Relaxed surfaces of K2SeS4 (C2)

Miller indices refer to the conventional cell with roughly a = 12.5 Å, b = 12.6 Å, c = 11.4 Å, beta = 114.8°. A slab's termination, or an adsorbate's site, needn't be the most stable one. Unless it was free, the lattice is the bulk crystal's, which may come from another functional.

A (001) slab (8 K, 16 S and 4 Se atoms), relaxed in r2SCAN+rVV10:
28
Lattice="9.1284 0 0 0.0497 9.1282 0 0 0 23.8048" pbc="T T F"
S 0.282 0.909 7.731
S 0.358 5.281 7.962
S 2.014 8.948 8.219
S 7.741 9.025 8.265
S 2.053 4.275 8.594
S 7.752 4.348 8.609
K 5.004 7.101 9.779
K 5.005 2.645 9.978
S 7.168 0.359 10.214
Se 2.711 0.37 10.252
K 0.338 7.237 10.416
S 7.236 4.959 10.527
K 0.305 2.562 10.616
Se 2.66 4.918 10.659
Se 4.246 6.495 13.146
K 6.615 8.837 13.189
S 4.179 1.919 13.278
K 1.94 8.829 13.389
S 8.78 1.962 13.591
Se 8.794 6.419 13.553
K 6.506 4.138 13.826
K 2.05 4.163 14.026
S 4.788 1.4 15.196
S 4.892 7.098 15.211
S 0.111 1.436 15.54
S 0.22 7.163 15.586
S 3.895 8.799 15.843
S 8.267 8.851 16.074

A (001) slab (16 K, 32 S and 8 Se atoms), relaxed in r2SCAN+rVV10 with the first 28 atoms held:
56
Lattice="9.1284 0 0 0.0497 9.1282 0 0 0 34.365" pbc="T T F"
Se 4.226 6.503 13.076
K 6.594 8.863 13.128
S 4.162 1.913 13.352
Se 8.762 6.411 13.46
K 1.922 8.825 13.457
S 8.776 1.989 13.663
K 6.477 4.153 13.921
K 2.043 4.192 14.04
S 4.931 7.038 15.141
S 4.811 1.347 15.244
S 0.13 7.101 15.526
S 0.038 1.385 15.604
S 3.951 8.718 15.872
S 8.166 8.782 16.025
S 6.359 6.985 18.34
S 6.396 2.071 18.493
S 4.622 5.944 18.761
S 8.034 5.884 18.839
S 4.634 1.172 19.121
S 8.071 1.082 19.224
K 1.805 3.955 20.325
K 1.869 8.649 20.444
S 4.021 6.338 20.702
K 6.3 4.101 20.908
Se 8.727 6.376 20.905
S 4.071 1.823 21.013
K 6.287 8.557 21.237
Se 8.609 1.784 21.289
S 0.336 0.965 7.754
S 0.36 5.248 7.952
S 7.787 9.069 8.226
S 2.061 8.997 8.256
S 2.056 4.256 8.606
S 7.753 4.327 8.617
K 5.002 7.101 9.743
K 4.999 2.663 10.011
S 7.163 0.366 10.17
Se 2.719 0.381 10.314
K 0.349 7.251 10.368
S 7.241 4.969 10.528
K 0.297 2.57 10.662
Se 2.653 4.925 10.669
Se 1.068 3.348 23.696
K 3.436 5.692 23.703
S 1.049 7.889 23.837
K 7.883 5.665 23.997
Se 5.612 3.258 24.051
S 5.652 7.942 24.195
K 3.317 0.99 24.354
K 8.007 1.012 24.622
S 1.688 7.373 25.748
S 1.74 3.942 25.759
S 6.128 3.963 26.109
S 6.074 7.366 26.139
S 0.758 5.643 26.413
S 5.04 5.644 26.611
